Relaxed structures: Im-3m Fe(100) on P-4m2 InGaSb2(001) [zincblende (100)]

5 cells of Fe(100) on 2 of InGaSb2(001), with [012] along [110]; the film is strained by −1.5% and −1.5% in the plane and +1.7% along its normal. The learned potential PET-MAD placed the film on the substrate, for up to three pairs of terminations. DFT then relaxed up to 6 Å on each side of the interface, with the rest of the substrate held and the rest of the film rigid, and the same atoms of each slab alone.

The interface (Fe45Ga8In8Sb16), relaxed in r2SCAN+rVV10:
77
Lattice="4.4447 4.4447 0 -4.4447 4.4447 0 0 0 50.4" pbc="T T F"
In -0.002 0.01 7.361
Sb -0.004 2.684 7.512
Sb -0.002 6.226 7.511
Ga -2.228 2.229 9.057
Ga 2.219 2.226 9.056
Sb 2.245 4.449 10.583
Sb -2.244 4.451 10.584
In 0 0 12.282
In 0 4.445 12.282
Sb 0 2.222 13.989
Sb 0 6.667 13.989
Ga -2.222 2.222 15.476
Ga 2.222 2.222 15.476
Sb -2.222 4.445 16.962
Sb 2.222 4.445 16.962
In 0 0 18.67
In 0 4.445 18.67
Sb 0 2.222 20.378
Sb 0 6.667 20.378
Ga -2.222 2.222 21.864
Ga 2.222 2.222 21.864
Sb -2.222 4.445 23.351
Sb 2.222 4.445 23.351
In 0 0 25.058
In 0 4.445 25.058
Sb -0.272 2.262 26.845
Sb 0.435 6.603 26.773
Ga 2.32 2.343 27.326
Sb 3.1 4.046 29.548
In 0.446 5.161 29.497
Sb -2.438 5.545 29.721
Ga -0.607 2.367 29.779
Fe 1.25 3.125 31.427
Fe 2.094 5.964 31.426
Fe -0.521 6.749 31.435
Fe -1.456 3.911 31.466
Fe -4.108 4.743 31.488
Fe -0.538 2.23 32.906
Fe 2.976 4.022 32.913
Fe 0.355 4.918 32.891
Fe -2.343 5.781 32.891
Fe 1.214 7.566 32.966
Fe 0.323 0.463 34.372
Fe 1.218 3.126 34.361
Fe -1.435 4.027 34.362
Fe 2.119 5.791 34.375
Fe -0.573 6.669 34.366
Fe -0.559 2.242 35.832
Fe 2.999 4.012 35.831
Fe 0.333 4.907 35.828
Fe -2.339 5.792 35.829
Fe 1.221 7.569 35.833
Fe 0.331 0.46 37.278
Fe 1.22 3.126 37.278
Fe -1.447 4.015 37.278
Fe 2.109 5.793 37.278
Fe -0.558 6.682 37.278
Fe -0.558 2.237 38.73
Fe 2.998 4.015 38.73
Fe 0.331 4.904 38.73
Fe -2.336 5.793 38.73
Fe 1.22 7.571 38.73
Fe 0.331 0.46 40.181
Fe 1.22 3.126 40.181
Fe -1.447 4.015 40.181
Fe 2.109 5.793 40.181
Fe -0.558 6.682 40.181
Fe -0.558 2.237 41.633
Fe 2.998 4.015 41.633
Fe 0.331 4.904 41.633
Fe -2.336 5.793 41.633
Fe 1.22 7.571 41.633
Fe 0.331 0.46 43.085
Fe 1.22 3.126 43.085
Fe -1.447 4.015 43.085
Fe 2.109 5.793 43.085
Fe -0.558 6.682 43.085

The strained slab of Im-3m Fe(100) alone (Fe45), relaxed in r2SCAN+rVV10:
45
Lattice="4.4447 4.4447 0 -4.4447 4.4447 0 0 0 25.6" pbc="T T F"
Fe 0.353 0.474 7.012
Fe 1.242 3.141 7.012
Fe -1.425 4.03 7.012
Fe 2.131 5.808 7.012
Fe -0.536 6.697 7.012
Fe -0.536 2.253 8.414
Fe 3.02 4.031 8.414
Fe 0.353 4.92 8.414
Fe -2.314 5.809 8.414
Fe 1.242 7.586 8.414
Fe 0.353 0.475 9.893
Fe 1.242 3.142 9.893
Fe -1.425 4.031 9.893
Fe 2.131 5.809 9.893
Fe -0.536 6.697 9.893
Fe -0.536 2.253 11.347
Fe 3.02 4.031 11.347
Fe 0.353 4.92 11.347
Fe -2.314 5.809 11.347
Fe 1.242 7.586 11.347
Fe 0.353 0.475 12.8
Fe 1.242 3.142 12.8
Fe -1.425 4.031 12.8
Fe 2.131 5.809 12.8
Fe -0.536 6.697 12.8
Fe -0.536 2.253 14.252
Fe 3.02 4.031 14.252
Fe 0.353 4.92 14.252
Fe -2.314 5.809 14.252
Fe 1.242 7.586 14.252
Fe 0.353 0.475 15.703
Fe 1.242 3.142 15.703
Fe -1.425 4.031 15.703
Fe 2.131 5.809 15.703
Fe -0.536 6.697 15.703
Fe -0.536 2.253 17.155
Fe 3.02 4.031 17.155
Fe 0.353 4.92 17.155
Fe -2.314 5.809 17.155
Fe 1.242 7.586 17.155
Fe 0.353 0.475 18.607
Fe 1.242 3.142 18.607
Fe -1.425 4.031 18.607
Fe 2.131 5.809 18.607
Fe -0.536 6.697 18.607
